Relaxed structures from a DFT study of these cases:
- an O vacancy with added N near the interface of amorphous HfO2 on amorphous In3GaZn2O8
- an O vacancy near the interface of amorphous HfO2 on amorphous In3GaZn2O8

They can include metastable forms and reference structures, such as a clean host or a free molecule. Learned potentials proposed many of the starting structures, and made any amorphous part.

A periodic cell (Ga10Hf40In30NO159Zn20, charge +1), relaxed in r2SCAN:
260
Lattice="11 0 0 0 11 0 0 0 26.6804" pbc="T T T"
O 4.337 5.756 0.307
In 1.731 9.276 0.274
O 5.103 0.008 0.499
O 3.482 8.276 0.714
Ga 0.831 4.108 0.751
O 10.494 5.409 0.888
In 9.623 1.848 0.969
Zn 5.09 1.88 1.087
O 0.408 7.799 1.124
O 7.01 5.311 1.419
Zn 6.906 7.401 1.42
O 7.409 9.677 1.48
O 8.852 7.355 1.571
In 9.611 9.398 1.8
O 0.589 2.631 1.915
O 0.699 10.227 1.901
In 1.877 0.97 2.008
O 1.942 5.073 1.977
In 4.869 9.516 1.963
In 3.668 6.511 2.106
Zn 7.225 0.415 2.332
In 8.889 5.264 2.334
O 3.584 2.161 2.414
Ga 0.741 6.477 2.41
O 9.235 0.409 2.483
O 6.438 2.27 2.521
Zn 5.953 4.115 2.459
O 5.39 7.614 2.75
O 9.145 3.196 2.757
O 3.133 10.418 2.919
Zn 3.04 3.808 3.276
O 2.128 7.359 3.284
O 4.615 5.02 3.447
O 5.78 10.705 3.553
O 10.511 5.923 3.653
In 1.539 9.263 3.7
Zn 4.247 0.864 3.835
O 10.266 9.079 3.886
Zn 7.769 2.433 3.989
In 0.009 3.374 3.98
O 0.708 1.252 4.247
O 7.894 5.592 4.236
In 9.948 0.118 4.516
In 5.782 6.561 4.657
In 9.243 7.361 4.669
O 1.872 3.939 4.769
O 7.292 8.081 4.843
O 8.009 0.674 4.952
In 6.646 9.923 5.319
O 3.505 1.309 5.501
O 9.799 3.625 5.625
O 3.842 6.882 5.645
O 7.06 3.066 5.701
O 1.866 9.302 5.75
Ga 8.091 4.626 5.861
In 1.555 1.097 6.222
In 2.623 5.239 6.212
O 4.756 9.67 6.326
O 6.33 5.497 6.363
Ga 3.363 8.434 6.5
O 10.678 10.99 6.499
O 9.916 7.878 6.556
Ga 4.266 0.366 6.91
Zn 5.504 3.549 6.86
In 7.626 1.387 6.994
Zn 0.336 9.116 6.962
O 7.479 10.303 7.201
O 5.565 1.532 7.421
O 3.841 4.207 7.491
O 8.835 5.246 7.463
O 1.031 5.475 7.475
In 10.601 3.92 7.654
O 2.746 0.243 7.919
O 0.881 2.2 7.916
Ga 9.177 6.98 7.942
O 9.115 2.284 8.068
Zn 6.371 6.014 8.181
O 2.842 8.03 8.224
In 10.342 0.533 8.53
O 6.351 4.043 8.795
O 7.566 7.476 8.757
O 0.507 9.71 8.84
Zn 1.51 6.656 8.976
In 7.038 9.565 9.068
Zn 2.173 1.843 9.343
O 10.442 6.954 9.289
Zn 5.43 1.231 9.438
In 4.329 4.403 9.538
In 2.654 9.696 9.52
O 7.312 1.183 9.642
O 5.009 10.28 9.563
In 8.037 3.323 9.74
O 9.057 9.959 9.708
O 10.063 4.186 9.8
O 4.008 2.388 9.889
O 5.305 6.364 9.867
Ga 10.53 8.732 10.215
O 2.681 5.581 10.252
O 10.464 1.135 10.49
O 1.373 7.983 10.672
O 2.368 0.355 10.767
Ga 9.825 5.835 10.797
In 7.042 6.966 11.031
In 8.541 0.504 11.173
O 1.678 2.868 11.193
O 8.036 5.162 11.236
In 3.819 7.072 11.201
O 6.691 9.007 11.187
O 9.184 7.583 11.326
Ga 5.181 10.041 11.525
In 10.63 2.965 11.566
O 3.601 9.048 11.616
O 8.533 2.597 11.748
Zn 0.774 0.325 11.802
In 3.601 1.855 11.935
O 10.819 9.636 12.027
O 5.492 0.815 12.089
O 4.076 3.999 12.148
In 2.067 4.693 12.113
O 10.931 5.173 12.17
O 5.47 6.618 12.633
In 1.363 8.28 12.745
Zn 8.023 4.017 12.951
In 9.167 8.788 13.044
O 8.115 10.735 13.027
O 10.859 1.431 13.144
O 2.605 6.512 13.19
Ga 5.024 4.949 13.37
O 2.742 1.023 13.666
O 5.266 9.881 13.675
O 10.721 7.456 13.845
N 6.404 3.777 13.974
O 1.284 3.86 13.995
Zn 5.877 8.037 13.961
Hf 6.456 0.478 14.076
O 7.748 7.835 14.096
O 5.769 2.463 14.339
Hf 0.028 5.542 14.341
Zn 3.419 10.297 14.311
O 9.252 4.576 14.364
O 2.241 8.72 14.606
Zn 9.747 0.695 14.677
Hf 1.174 1.958 14.688
O 4.368 5.319 15.107
O 8.051 0.406 15.425
Hf 3.133 6.997 15.352
O 0.429 10.886 15.359
Zn 8.457 6.851 15.498
O 10.374 2.418 15.637
O 4.895 8.029 15.654
O 1.52 5.869 15.833
Hf 5.841 4.009 16.019
O 5.726 0.079 16.125
O 7.166 5.538 16.223
O 10.046 5.97 16.222
O 3.071 10.529 16.247
O 2.264 2.078 16.395
Hf 9.234 3.897 16.386
O 7.464 2.827 16.487
Hf 1.277 9.732 16.7
O 7.615 7.985 17.029
O 4.546 2.938 17.056
Hf 5.789 9.025 17.15
Hf 4.13 0.938 17.162
Hf 7.749 0.964 17.34
O 2.452 7.825 17.28
O 10.753 8.291 17.387
O 0.075 4.111 17.585
Hf 0.642 6.421 17.627
O 9.463 10.726 17.688
Hf 1.909 3.279 17.919
O 8.612 4.72 18.197
Hf 7.133 6.107 18.177
O 9.204 2.1 18.302
Hf 9.015 8.858 18.35
O 5.764 4.711 18.417
O 5.306 7.56 18.404
O 5.949 1.271 18.484
O 4.419 10.094 18.46
O 7.175 10.055 18.484
O 1.275 10.725 18.485
O 2.155 5.161 18.705
O 3.31 1.985 18.858
O 0.831 2.173 19.188
Hf 10.441 0.605 19.274
Hf 5.206 3.048 19.379
Hf 9.995 3.716 19.445
Hf 3.569 8.222 19.392
O 10.674 5.921 19.484
O 8.31 7.232 19.472
O 1.492 7.766 19.765
O 9.983 9.513 20.022
Hf 5.897 10.748 20.07
Hf 2.454 0.733 20.218
O 6.796 2.76 20.472
Hf 1.511 5.803 20.616
O 3.644 6.615 20.596
O 9.767 1.994 20.745
O 8.671 4.597 20.698
O 4.525 1.073 20.8
O 2.695 9.757 20.758
O 5.037 9.084 20.871
O 0.595 0.23 21.057
O 4.305 3.807 21.069
O 0.425 4.049 21.058
Hf 9.285 6.415 21.12
Hf 0.68 9.103 21.221
O 7.351 10.747 21.378
O 2.271 2.01 21.782
O 0.09 7.029 21.878
Hf 0.247 2.212 22.136
Hf 7.519 3.605 22.059
O 8.04 7.675 22.091
Hf 4.37 5.565 22.221
O 6.393 5.302 22.33
O 2.25 5.698 22.505
Hf 3.89 9.186 22.616
Hf 4.165 2.213 22.651
Hf 8.218 9.589 22.667
O 1.957 8.611 22.84
O 10.225 9.431 22.818
O 4.169 0.085 23.13
O 8.815 5.37 23.069
O 6.215 2.422 23.235
O 8.961 2.65 23.29
O 4.802 7.427 23.256
O 4.037 4.101 23.597
O 0.59 0.726 23.746
O 0.461 3.319 23.845
Hf 7.25 6.652 23.803
Hf 1.342 6.905 23.829
O 8.63 10.968 24.245
O 7.27 8.711 24.252
O 3.243 1.906 24.577
Hf 9.732 4.25 24.569
Hf 7.543 1.738 24.68
Hf 10.509 10.285 24.719
O 6.138 0.24 24.904
O 10.923 5.953 24.897
O 3.756 9.237 24.858
O 5.753 5.822 24.973
O 2.807 6.328 25.021
O 0.587 8.536 25.248
Hf 4.132 0.166 25.269
Hf 1.182 1.928 25.289
O 8.031 3.556 25.472
O 8.404 6.313 25.471
Hf 3.861 4.319 25.585
Hf 4.481 7.408 25.599
Hf 7.264 9.936 26.091
O 10.859 0.589 26.227
O 10.589 3.137 26.204
O 9.278 9.187 26.219
O 2.165 3.549 26.288
Zn 6.742 4.718 26.298
O 5.294 3.163 26.355
Hf 10.024 7.149 26.36
O 2.399 0.344 26.511
O 6.058 8.297 26.541
O 7.939 0.996 26.627

A periodic cell (Ga10Hf40In30NO159Zn20, charge +4, net moment 1 μB), relaxed in r2SCAN:
260
Lattice="11 0 0 0 11 0 0 0 26.6804" pbc="T T T"
O 4.304 5.802 0.331
In 1.711 9.321 0.303
O 5.101 0.023 0.512
O 3.465 8.314 0.731
Ga 0.819 4.132 0.762
O 10.483 5.431 0.886
In 9.622 1.862 0.983
Zn 5.081 1.905 1.077
O 0.395 7.825 1.137
O 6.971 5.333 1.429
Zn 6.894 7.433 1.443
O 7.417 9.687 1.492
O 8.844 7.373 1.592
In 9.614 9.414 1.827
O 0.558 2.655 1.911
O 0.696 10.248 1.939
O 1.919 5.074 2.019
In 4.846 9.537 1.991
In 1.855 0.998 2.059
In 3.651 6.525 2.142
Zn 7.224 0.42 2.34
In 8.861 5.279 2.313
O 3.561 2.202 2.385
Ga 0.724 6.496 2.419
O 9.232 0.426 2.502
Zn 5.939 4.118 2.478
O 6.386 2.26 2.557
O 9.109 3.213 2.738
O 5.375 7.632 2.775
O 3.132 10.451 2.957
Zn 3.012 3.813 3.313
O 2.112 7.365 3.307
O 4.589 5.022 3.467
O 5.795 10.703 3.565
O 10.505 5.888 3.66
In 1.559 9.275 3.741
Zn 4.313 0.937 3.769
O 10.279 9.079 3.917
Zn 7.775 2.404 3.976
In 10.963 3.437 3.951
O 0.697 1.295 4.223
O 7.879 5.589 4.225
In 9.974 0.126 4.532
In 5.779 6.543 4.655
In 9.248 7.351 4.675
O 1.843 3.843 4.845
O 7.29 8.046 4.898
O 8.027 0.644 4.965
In 6.667 9.905 5.321
O 3.531 1.419 5.416
O 9.742 3.568 5.613
O 7.033 3.024 5.674
O 3.853 6.829 5.709
Ga 8.044 4.598 5.826
O 1.886 9.186 5.798
In 1.565 1.373 6.165
In 2.614 5.2 6.236
O 6.279 5.425 6.342
O 4.748 9.699 6.289
O 10.764 0.036 6.508
Ga 3.419 8.412 6.498
O 9.894 7.901 6.573
Ga 4.256 0.417 6.774
Zn 5.457 3.506 6.786
Zn 0.324 9.134 6.933
In 7.622 1.37 6.971
O 7.476 10.287 7.227
O 5.565 1.504 7.413
O 8.781 5.257 7.425
O 0.93 5.451 7.389
O 3.799 4.105 7.498
In 10.49 3.893 7.632
O 2.745 0.424 7.813
O 0.847 2.265 7.95
Ga 9.086 7.003 7.912
O 9.083 2.23 8.112
Zn 6.435 5.914 8.163
O 3.031 8.114 8.315
In 10.373 0.512 8.526
O 7.49 7.449 8.745
O 6.374 3.964 8.765
O 0.572 9.661 8.862
Zn 1.168 6.315 9.044
In 7.042 9.529 9.079
O 10.272 6.928 9.328
In 2.684 9.971 9.319
Zn 5.41 1.146 9.381
Zn 2.14 1.993 9.381
In 4.401 4.294 9.528
O 4.915 10.234 9.587
O 7.279 1.082 9.688
O 9.101 9.869 9.721
In 8.007 3.231 9.786
O 10.036 4.157 9.813
O 4.04 2.32 9.945
O 5.301 6.256 9.868
O 2.654 5.392 10.08
In 3.559 7.295 10.207
Ga 10.573 8.67 10.206
O 10.466 1.074 10.51
O 1.311 7.599 10.643
O 2.369 0.369 10.794
Ga 9.723 5.769 10.851
In 6.949 6.89 11.109
O 6.607 8.934 11.125
In 8.552 0.42 11.164
O 1.669 2.846 11.186
O 7.949 5.046 11.217
O 9.07 7.46 11.454
Ga 5.078 9.891 11.533
In 10.613 2.91 11.579
O 3.499 8.864 11.559
Zn 0.771 0.248 11.821
O 8.5 2.521 11.822
In 3.627 1.808 11.959
In 2.063 4.707 12
O 10.984 9.467 11.993
O 5.485 0.652 12.188
O 4.085 3.947 12.238
O 10.892 5.077 12.187
In 1.611 8.124 12.655
Zn 7.97 4.028 12.946
O 5.92 6.37 12.94
O 8.231 10.558 12.983
In 9.355 8.659 13.11
O 10.934 1.418 13.172
O 2.855 6.337 13.305
Ga 4.549 5.269 13.384
O 5.236 9.619 13.626
O 2.805 0.949 13.687
O 10.924 7.308 13.805
O 1.359 3.848 13.932
Hf 6.561 0.109 13.986
O 6.256 3.453 14.07
Zn 6.012 7.872 14.108
Zn 3.452 10.207 14.309
N 5.832 2.229 14.386
O 9.132 4.553 14.389
Hf 0.021 5.406 14.358
O 7.883 8.242 14.45
O 2.263 8.659 14.607
Zn 9.827 0.802 14.712
Hf 1.3 1.974 14.677
O 4.36 5.267 15.256
O 8.103 0.542 15.365
O 4.952 2.344 15.432
O 0.489 10.984 15.427
Hf 3.087 7.002 15.481
Zn 8.502 6.924 15.599
O 10.562 2.572 15.675
O 4.896 7.946 15.742
O 1.509 5.771 15.91
O 5.804 10.851 16.063
Hf 5.823 4.206 16.225
O 7.087 5.652 16.223
O 10.027 5.943 16.221
O 2.542 2.325 16.314
O 3.075 10.54 16.253
O 7.429 2.907 16.442
Hf 9.224 3.9 16.44
Hf 1.249 9.736 16.734
Hf 4.194 0.957 16.964
O 7.587 7.93 17.182
Hf 5.777 9.013 17.184
Hf 7.756 1.005 17.28
O 2.39 7.844 17.299
O 10.702 8.313 17.383
O 10.992 4.193 17.693
Hf 0.584 6.433 17.662
O 9.448 10.758 17.685
Hf 1.824 3.369 17.878
O 9.217 2.175 18.219
O 5.584 4.528 18.203
O 8.501 4.781 18.208
O 5.903 1.407 18.268
Hf 7.065 6.198 18.29
Hf 9.005 8.906 18.41
O 4.442 10.099 18.431
O 5.291 7.502 18.483
O 7.17 10.121 18.487
O 1.282 10.745 18.462
O 3.44 2.139 18.634
O 2.13 5.184 18.724
O 0.915 2.156 19.14
Hf 10.443 0.652 19.259
Hf 9.908 3.786 19.498
O 10.629 5.999 19.517
O 8.252 7.275 19.547
Hf 3.564 8.252 19.464
Hf 5.231 2.994 19.589
O 1.499 7.821 19.802
O 9.993 9.583 20.025
Hf 5.891 10.746 20.049
Hf 2.477 0.825 20.099
O 6.894 2.744 20.494
O 3.632 6.643 20.649
O 4.553 1.177 20.693
O 9.791 2.028 20.7
O 8.588 4.675 20.707
Hf 1.487 5.851 20.656
O 2.711 9.86 20.739
O 5.037 9.126 20.87
O 0.633 0.294 21.007
O 0.39 4.084 21.033
O 4.353 3.869 21.145
Hf 9.269 6.468 21.202
Hf 0.698 9.181 21.243
O 7.325 10.762 21.358
O 2.297 2.062 21.702
O 0.09 7.078 21.904
Hf 0.276 2.232 22.129
Hf 7.505 3.675 22.138
O 8.035 7.732 22.136
Hf 4.345 5.648 22.332
O 6.369 5.368 22.37
O 2.214 5.721 22.529
Hf 3.889 9.255 22.649
Hf 4.142 2.261 22.711
Hf 8.205 9.654 22.692
O 1.966 8.664 22.831
O 10.22 9.493 22.804
O 4.198 0.154 23.109
O 8.795 5.404 23.082
O 6.193 2.466 23.236
O 8.948 2.695 23.283
O 4.81 7.502 23.27
O 4.005 4.131 23.64
O 0.593 0.759 23.735
O 0.465 3.341 23.827
Hf 7.225 6.718 23.849
Hf 1.32 6.962 23.856
O 8.631 0.024 24.25
O 7.254 8.775 24.27
O 3.218 1.924 24.579
Hf 9.747 4.268 24.58
Hf 7.528 1.77 24.707
Hf 10.504 10.318 24.73
O 6.13 0.283 24.92
O 10.903 5.991 24.898
O 3.749 9.292 24.853
O 5.713 5.866 24.986
O 2.806 6.376 25.009
Hf 4.127 0.203 25.299
Hf 1.175 1.95 25.303
O 0.588 8.573 25.252
O 8.014 3.607 25.452
O 8.376 6.367 25.494
Hf 3.846 4.367 25.63
Hf 4.457 7.461 25.643
Hf 7.257 9.969 26.116
O 10.859 0.609 26.232
O 10.575 3.154 26.193
O 9.273 9.219 26.224
O 2.145 3.582 26.291
Zn 6.733 4.756 26.301
O 5.286 3.19 26.35
Hf 10.008 7.183 26.375
O 2.393 0.38 26.526
O 7.93 1.035 26.641
O 6.054 8.323 26.551

A periodic cell (Ga10Hf40In30NO159Zn20, charge +4, net moment 1 μB), relaxed in r2SCAN:
260
Lattice="11 0 0 0 11 0 0 0 26.6804" pbc="T T T"
O 4.314 5.77 0.341
In 1.704 9.29 0.298
O 5.071 0.016 0.521
O 3.461 8.29 0.735
Ga 0.828 4.114 0.755
O 10.485 5.413 0.895
In 9.624 1.855 0.975
Zn 5.048 1.899 1.066
O 0.387 7.812 1.144
O 6.965 5.333 1.433
Zn 6.893 7.432 1.436
O 7.402 9.663 1.483
O 8.844 7.365 1.61
In 9.607 9.412 1.815
O 0.554 2.647 1.918
O 0.69 10.238 1.935
In 1.848 0.986 2.039
O 1.918 5.067 2.015
In 4.83 9.532 1.99
In 3.641 6.52 2.136
Zn 7.207 0.433 2.264
In 8.854 5.278 2.318
O 3.542 2.201 2.384
Ga 0.718 6.483 2.42
O 9.218 0.422 2.49
O 6.371 2.277 2.523
Zn 5.901 4.132 2.46
O 9.105 3.216 2.747
O 5.367 7.632 2.773
O 3.117 10.445 2.97
Zn 2.997 3.808 3.318
O 2.103 7.355 3.32
O 4.572 5.03 3.486
O 5.784 10.726 3.539
O 10.499 5.89 3.666
In 1.539 9.267 3.741
Zn 4.287 0.937 3.769
Zn 7.731 2.427 3.943
O 10.266 9.101 3.916
In 10.95 3.451 3.956
O 0.671 1.316 4.239
O 7.875 5.63 4.23
In 9.95 0.147 4.524
In 5.765 6.576 4.651
In 9.231 7.378 4.653
O 8.003 0.688 4.936
O 1.829 3.866 4.852
O 7.273 8.08 4.921
In 6.642 9.943 5.294
O 3.511 1.453 5.411
O 7.01 3.085 5.647
O 9.742 3.639 5.631
O 3.846 6.889 5.73
Ga 8.045 4.642 5.829
O 1.849 9.235 5.81
In 1.534 1.382 6.175
In 2.608 5.244 6.213
O 6.277 5.476 6.345
O 4.736 9.742 6.322
O 10.697 0.102 6.535
Ga 3.385 8.469 6.511
O 9.879 7.949 6.551
Ga 4.249 0.476 6.777
Zn 5.441 3.572 6.797
In 7.611 1.439 6.916
Zn 0.273 9.22 6.946
O 7.458 10.366 7.191
O 5.557 1.571 7.417
O 0.94 5.514 7.391
O 3.794 4.194 7.515
O 8.757 5.304 7.458
In 10.503 3.964 7.634
O 2.726 0.464 7.795
Ga 9.08 7.062 7.892
O 0.811 2.303 7.962
O 9.043 2.311 8.082
Zn 6.397 6.002 8.148
O 2.95 8.156 8.336
In 10.313 0.602 8.579
O 7.479 7.56 8.723
O 6.339 4.064 8.786
O 0.515 9.753 8.888
Zn 1.244 6.512 8.968
In 6.973 9.665 9.028
O 10.305 7.002 9.278
In 2.633 10.048 9.324
Zn 5.374 1.254 9.395
Zn 2.107 2.086 9.378
In 4.38 4.392 9.559
O 4.878 10.327 9.607
O 7.244 1.205 9.728
In 8.009 3.332 9.72
O 9.051 9.965 9.704
O 10.031 4.176 9.841
O 3.986 2.411 9.93
O 5.301 6.389 9.873
O 2.652 5.521 10.094
Ga 10.526 8.752 10.249
In 3.562 7.413 10.258
O 10.264 1.232 10.578
O 2.273 0.474 10.746
O 1.297 7.726 10.672
Ga 9.809 5.886 10.788
In 7.035 7.11 10.931
O 8.027 5.279 11.071
O 6.625 9.115 11.122
In 8.415 0.387 11.211
O 1.64 2.943 11.195
O 9.179 7.643 11.411
O 3.511 8.973 11.616
Ga 5.075 10.045 11.602
In 10.587 3.041 11.657
Zn 0.707 0.389 11.821
O 8.292 2.61 11.89
In 3.563 1.898 11.959
In 2.073 4.799 12.005
O 10.978 9.603 12.035
O 5.381 0.805 12.231
O 4.129 4.044 12.177
O 10.907 5.19 12.168
N 7.299 3.169 12.705
In 1.613 8.245 12.683
O 6.124 6.347 12.927
Zn 7.748 5.108 13.037
O 8.121 10.658 13.079
O 10.841 1.528 13.165
In 9.377 8.793 13.16
Ga 4.595 5.37 13.32
O 2.963 6.429 13.276
O 2.662 0.967 13.625
O 5.269 9.778 13.637
O 7.024 2.443 13.739
O 10.965 7.395 13.816
O 1.331 3.915 13.904
Zn 6.064 8.038 14.023
Hf 6.478 0.41 14.186
O 9.113 4.798 14.344
O 7.939 8.048 14.338
Zn 3.442 10.286 14.299
Hf 0.044 5.5 14.386
Zn 9.755 0.863 14.691
Hf 1.252 2.032 14.7
O 2.3 8.67 14.653
O 4.49 5.154 15.157
O 0.456 0.031 15.429
O 8.123 0.392 15.461
O 5.089 2.039 15.533
Hf 3.159 6.999 15.481
O 10.44 2.629 15.569
Zn 8.481 6.777 15.559
O 4.983 7.878 15.666
O 1.554 5.812 15.888
Hf 5.801 3.866 16.13
O 5.853 10.687 16.145
O 7.179 5.364 16.189
O 3.063 10.577 16.23
O 2.458 2.402 16.3
O 10.077 5.937 16.285
O 7.509 2.764 16.445
Hf 9.177 3.94 16.429
Hf 1.256 9.737 16.686
Hf 4.273 0.916 16.96
O 7.609 7.771 17.129
Hf 5.817 8.892 17.198
O 2.495 7.822 17.312
Hf 7.809 0.891 17.357
O 10.772 8.274 17.378
O 0.01 4.094 17.682
Hf 0.65 6.407 17.689
O 9.472 10.629 17.728
Hf 1.849 3.311 17.946
O 5.54 4.304 18.068
Hf 7.031 6.033 18.198
O 9.256 2.035 18.29
O 8.493 4.631 18.271
O 5.961 1.252 18.355
O 5.295 7.316 18.443
Hf 9.028 8.757 18.403
O 4.473 9.924 18.446
O 7.204 9.94 18.512
O 1.298 10.664 18.461
O 3.461 2.03 18.618
O 2.156 5.157 18.72
O 0.931 2.052 19.168
Hf 10.466 0.536 19.289
Hf 3.569 8.145 19.416
Hf 9.945 3.669 19.501
O 10.641 5.934 19.506
O 8.212 7.12 19.5
Hf 5.248 2.883 19.594
O 1.503 7.732 19.765
O 9.995 9.426 20.04
Hf 5.905 10.62 20.042
Hf 2.501 0.715 20.083
O 6.93 2.753 20.483
O 4.584 1.084 20.69
O 9.835 1.929 20.745
Hf 1.494 5.779 20.667
O 3.624 6.555 20.651
O 2.735 9.752 20.722
O 8.708 4.568 20.781
O 5.062 9.014 20.888
O 0.663 0.18 21.017
O 0.472 3.989 20.998
O 4.365 3.788 21.137
Hf 9.263 6.414 21.163
Hf 0.714 9.082 21.238
O 7.357 10.717 21.332
O 2.333 1.961 21.686
O 0.09 7.005 21.897
Hf 0.333 2.155 22.121
O 8.043 7.689 22.118
Hf 7.507 3.643 22.151
O 6.373 5.336 22.345
Hf 4.349 5.583 22.322
O 2.217 5.662 22.547
Hf 3.898 9.185 22.633
Hf 4.158 2.191 22.708
Hf 8.224 9.609 22.675
O 1.973 8.59 22.829
O 10.234 9.442 22.812
O 4.213 0.084 23.105
O 8.775 5.372 23.113
O 6.198 2.416 23.241
O 8.923 2.654 23.315
O 4.804 7.437 23.284
O 4.009 4.07 23.636
O 0.616 0.705 23.738
O 0.464 3.286 23.814
Hf 7.222 6.687 23.838
Hf 1.321 6.904 23.862
O 7.258 8.741 24.251
O 8.627 10.983 24.255
O 3.221 1.863 24.569
Hf 9.747 4.216 24.571
Hf 7.524 1.74 24.721
Hf 10.506 10.281 24.724
O 6.127 0.243 24.931
O 10.892 5.947 24.904
O 3.735 9.239 24.855
O 5.713 5.817 24.982
O 2.8 6.325 25.03
Hf 4.123 0.148 25.294
Hf 1.182 1.913 25.302
O 0.585 8.531 25.254
O 8.036 3.565 25.496
O 8.355 6.368 25.512
Hf 3.858 4.336 25.623
Hf 4.457 7.419 25.637
Hf 7.267 9.926 26.096
O 10.85 0.587 26.225
O 10.596 3.134 26.195
O 9.278 9.191 26.227
O 5.301 3.164 26.335
O 2.163 3.539 26.297
Zn 6.753 4.742 26.304
Hf 10.005 7.15 26.374
O 2.384 0.345 26.524
O 6.05 8.297 26.533
O 7.925 0.997 26.659
